Relaxed crystal structures

Sr7Mn2O11 (I4/mmm), relaxed in r2SCAN:
{"group": "I4/mmm", "cell": {"a": 3.74, "c": 40.609}, "sites": [["Sr", "2b", 0, 0, 0.5], ["Sr", "4e", 0, 0, 0.4082], ["Sr", "4e", 0, 0, 0.1562], ["Sr", "4e", 0, 0, 0.2814], ["Mn", "4e", 0, 0, 0.048], ["O", "2a", 0, 0, 0], ["O", "8g", 0, 0.5, 0.0477], ["O", "4e", 0, 0, 0.0952], ["O", "4e", 0, 0, 0.344], ["O", "4e", 0, 0, 0.2186]]}

Sr4MnO5 (P21/m), relaxed in r2SCAN:
{"group": "P2_1/m", "cell": {"a": 3.656, "b": 3.647, "c": 24.43, "beta": 91.98}, "sites": [["Mn", "2e", 0.1057, 0.25, 0.0436], ["O", "2e", 0.825, 0.75, 0.0374], ["O", "2e", 0.1709, 0.25, 0.1298], ["Sr", "2e", 0.6533, 0.75, 0.1299], ["Sr", "2e", 0.1872, 0.25, 0.236], ["O", "2e", 0.6905, 0.75, 0.2365], ["O", "2e", 0.2134, 0.25, 0.3414], ["Sr", "2e", 0.7131, 0.75, 0.3416], ["Sr", "2e", 0.2377, 0.25, 0.4472], ["O", "2e", 0.7378, 0.75, 0.4472]]}

Sr4MnO5 (Pmmm), relaxed in r2SCAN:
{"group": "Pmmm", "cell": {"a": 3.624, "b": 3.756, "c": 23.069}, "sites": [["O", "1a", 0, 0, 0], ["Sr", "1f", 0.5, 0.5, 0], ["Mn", "2q", 0, 0, 0.085], ["O", "2r", 0, 0.5, 0.0846], ["O", "2q", 0, 0, 0.1694], ["Sr", "2t", 0.5, 0.5, 0.1655], ["Sr", "2q", 0, 0, 0.2781], ["O", "2t", 0.5, 0.5, 0.2777], ["O", "2q", 0, 0, 0.3889], ["Sr", "2t", 0.5, 0.5, 0.3889], ["Sr", "1c", 0, 0, 0.5], ["O", "1h", 0.5, 0.5, 0.5]]}

Sr4MnO5 (Cmcm), relaxed in r2SCAN:
{"group": "Cmcm", "cell": {"a": 3.621, "b": 47.333, "c": 3.791}, "sites": [["Mn", "4c", 0, 0.0217, 0.25], ["O", "4c", 0, 0.9801, 0.25], ["O", "4c", 0, 0.0626, 0.25], ["Sr", "4c", 0, 0.4401, 0.25], ["Sr", "4c", 0, 0.1151, 0.25], ["O", "4c", 0, 0.3853, 0.25], ["O", "4c", 0, 0.169, 0.25], ["Sr", "4c", 0, 0.3311, 0.25], ["Sr", "4c", 0, 0.223, 0.25], ["O", "4c", 0, 0.277, 0.25]]}

Sr8Mn2As2O7 (R-3m), relaxed in r2SCAN:
{"group": "R-3m", "cell": {"a": 3.795, "c": 84.572}, "sites": [["Mn", "6c", 0, 0, 0.3428], ["As", "6c", 0, 0, 0.3116], ["Sr", "6c", 0, 0, 0.0468], ["O", "6c", 0, 0, 0.3972], ["Sr", "6c", 0, 0, 0.2523], ["O", "6c", 0, 0, 0.0982], ["Sr", "6c", 0, 0, 0.4486], ["O", "6c", 0, 0, 0.2009], ["Sr", "6c", 0, 0, 0.1495], ["O", "3b", 0, 0, 0.5]]}

Sr4MnO5 (Pmmm), relaxed in PBE:
{"group": "Pmmm", "cell": {"a": 3.671, "b": 3.763, "c": 23.123}, "sites": [["O", "1a", 0, 0, 0], ["Sr", "1f", 0.5, 0.5, 0], ["Mn", "2q", 0, 0, 0.0841], ["O", "2r", 0, 0.5, 0.084], ["O", "2q", 0, 0, 0.1681], ["Sr", "2t", 0.5, 0.5, 0.1642], ["Sr", "2q", 0, 0, 0.2773], ["O", "2t", 0.5, 0.5, 0.277], ["O", "2q", 0, 0, 0.3885], ["Sr", "2t", 0.5, 0.5, 0.3884], ["Sr", "1c", 0, 0, 0.5], ["O", "1h", 0.5, 0.5, 0.5]]}
